Relaxed structures: Fm-3m Cs2PbCl6(110) on I-42d CuGaS2(110)

1 cell of Cs2PbCl6(110) on 2 of CuGaS2(110), with [1-10] along [1-10]; the film is strained by +2.3% and +0.8% in the plane and −0.5% along its normal. The learned potential PET-MAD placed the film on the substrate, for up to three pairs of terminations. DFT then relaxed up to 6 Å on each side of the interface, with the rest of the substrate held and the rest of the film rigid, and the same atoms of each slab alone.

The interface (30 Cl, 10 Cs, 24 Cu, 24 Ga, 5 Pb and 48 S atoms), relaxed in r2SCAN+rVV10:
141
Lattice="4.3727 6.0972 0 -8.5019 6.0972 0 0 0 56" pbc="T T F"
S -3.189 2.337 7.485
S -5.254 8.434 7.485
S -7.486 5.406 7.81
S -1.048 5.406 7.81
Cu -1.369 3.237 8.339
Ga -5.573 6.471 8.33
Ga 0.864 6.471 8.33
Cu -3.434 9.334 8.339
Cu -6.149 8.968 9.507
Cu 0.289 8.968 9.507
S 0.088 2.283 9.717
S -4.242 5.25 9.685
S 2.195 5.25 9.685
Ga -2.126 6.092 9.682
Ga 4.312 6.092 9.682
S -1.976 8.38 9.717
Cu -5.294 6.093 11.547
Cu 1.143 6.093 11.547
S -3.174 2.287 11.551
Ga -1.013 3.061 11.561
S -7.455 5.346 11.569
S -1.018 5.346 11.569
S -5.239 8.384 11.551
Ga -3.078 9.158 11.561
Cu 0 0 13.437
S 0.029 2.285 13.439
Ga -4.251 3.049 13.437
Ga 2.186 3.049 13.437
S -4.22 5.337 13.436
S 2.218 5.337 13.436
Cu -2.065 6.097 13.437
S -2.035 8.382 13.439
S -3.187 2.288 15.315
Cu -1.032 3.049 15.313
S -1.003 5.334 15.311
Ga -5.283 6.097 15.313
Ga 1.154 6.097 15.313
S -5.252 8.385 15.315
Cu -3.097 9.146 15.313
S -3.067 11.431 15.311
Ga 0 0 17.189
S 0.031 2.288 17.187
Cu -4.251 3.049 17.189
Cu 2.186 3.049 17.189
S -4.221 5.334 17.191
S 2.216 5.334 17.191
Ga -2.065 6.097 17.189
S -2.033 8.385 17.187
Ga -1.032 3.049 19.065
S -7.438 5.337 19.066
S -1.001 5.337 19.066
Cu -5.283 6.097 19.065
Cu 1.154 6.097 19.065
S -5.254 8.382 19.063
S 1.183 8.382 19.063
Ga -3.097 9.146 19.065
Cu 0 0 20.94
S 0.029 2.285 20.942
Ga -4.251 3.049 20.94
Ga 2.186 3.049 20.94
S -4.22 5.337 20.939
S 2.218 5.337 20.939
Cu -2.065 6.097 20.94
S -2.035 8.382 20.942
S -3.187 2.288 22.818
Cu -1.032 3.049 22.816
S -1.003 5.334 22.814
Ga -5.283 6.097 22.816
Ga 1.154 6.097 22.816
S -5.252 8.385 22.818
Cu -3.097 9.146 22.816
S -3.067 11.431 22.814
Ga 0.007 0.014 24.705
S 0.026 2.3 24.692
S -4.223 5.327 24.682
S 2.206 5.332 24.709
Ga -2.05 6.103 24.707
S -2.04 8.384 24.681
Cu -6.309 9.147 24.704
Cu 0.115 9.149 24.689
S 1.176 8.351 26.519
Ga -1.051 3.037 26.625
S -7.391 5.306 26.55
S -0.99 5.345 26.569
Cu -5.227 6.059 26.615
S -5.246 8.365 26.551
Ga -3.078 9.079 26.633
Cu 1.215 6.03 26.686
Cu 4.041 6.216 27.984
Ga -4.324 3.153 28.342
S 0.02 2.259 28.442
Ga 2.164 3.073 28.443
Cu -2.183 6.113 28.417
S -4.293 5.375 28.495
S -2.066 8.415 28.506
S 2.169 5.298 28.564
Cl -3.162 2.355 30.051
Cl -1.176 5.139 30.163
Cl -5.501 8.3 30.273
Pb 0.158 6.675 32.239
Cl -1.897 8.243 32.189
Cs -0.066 2.362 32.307
Cs -4.112 5.263 32.289
Cl -3.061 2.208 34.038
Cl -7.471 5.414 33.987
Cl -5.362 8.333 34.012
Cl -0.977 5.186 34.115
Cl -4.338 5.358 35.8
Pb -6.386 6.845 35.835
Cs -1.999 8.325 35.752
Cl 0.066 2.221 35.87
Cs 2.19 5.315 35.93
Cl -7.427 5.364 37.624
Cl -5.303 8.296 37.622
Cl -0.993 5.366 37.686
Cl 1.138 8.291 37.686
Cs 0.002 2.27 39.481
Cs -4.231 5.294 39.481
Cl 2.138 5.36 39.481
Pb 0.07 6.83 39.48
Cl -1.996 8.303 39.48
Cl -7.43 5.366 41.336
Cl -0.99 5.364 41.274
Cl -5.299 8.291 41.336
Cl 1.135 8.296 41.272
Cl 0.069 2.206 43.13
Cs 2.206 5.294 43.131
Cl -4.299 5.36 43.132
Pb -6.367 6.83 43.13
Cs -2.063 8.367 43.131
Cl -7.401 5.376 44.958
Cl -0.967 5.38 44.969
Cl -5.332 8.281 44.958
Cl 1.111 8.268 44.967
Cs -0.122 2.347 46.695
Cs -4.104 5.206 46.684
Cl -1.996 8.309 46.75
Cl 2.135 5.338 46.754
Pb 0.071 6.827 46.826
Cl -1.018 5.308 48.511
Cl 1.154 8.345 48.516

The strained slab of Fm-3m Cs2PbCl6(110) alone (30 Cl, 10 Cs and 5 Pb atoms), relaxed in r2SCAN+rVV10:
45
Lattice="4.3727 6.0972 0 -8.5019 6.0972 0 0 0 32" pbc="T T F"
Cl -1.031 5.288 6.969
Cl 1.155 8.335 6.967
Pb 0.063 6.812 8.648
Cl 2.131 5.326 8.746
Cl -2.005 8.296 8.75
Cs -0.138 2.34 8.814
Cs -4.105 5.187 8.819
Cl -7.419 5.364 10.533
Cl -0.973 5.367 10.527
Cl -5.328 8.265 10.532
Cl 1.102 8.255 10.525
Cs 2.193 5.288 12.347
Cs -2.064 8.34 12.349
Cl 0.066 2.207 12.368
Cl -4.31 5.326 12.37
Pb -6.373 6.816 12.353
Cl -7.435 5.35 14.142
Cl -5.31 8.283 14.14
Cl -1.001 5.352 14.204
Cl 1.131 8.278 14.204
Cs -0.006 2.256 15.999
Cs -4.239 5.28 15.999
Cl 2.13 5.346 16
Pb 0.063 6.816 15.998
Cl -2.003 8.289 15.998
Cl -0.997 5.35 17.793
Cl 1.127 8.283 17.791
Cl -7.438 5.352 17.855
Cl -5.307 8.278 17.855
Cl 0.062 2.192 19.649
Cs 2.198 5.28 19.65
Pb -6.375 6.816 19.649
Cs -2.071 8.353 19.65
Cl -4.307 5.346 19.65
Cl -7.408 5.362 21.476
Cl -0.975 5.367 21.488
Cl -5.34 8.267 21.476
Cl 1.103 8.255 21.486
Cs -0.13 2.333 23.213
Cs -4.112 5.192 23.203
Cl 2.127 5.324 23.272
Pb 0.064 6.813 23.345
Cl -2.003 8.296 23.268
Cl -1.026 5.294 25.029
Cl 1.146 8.331 25.034
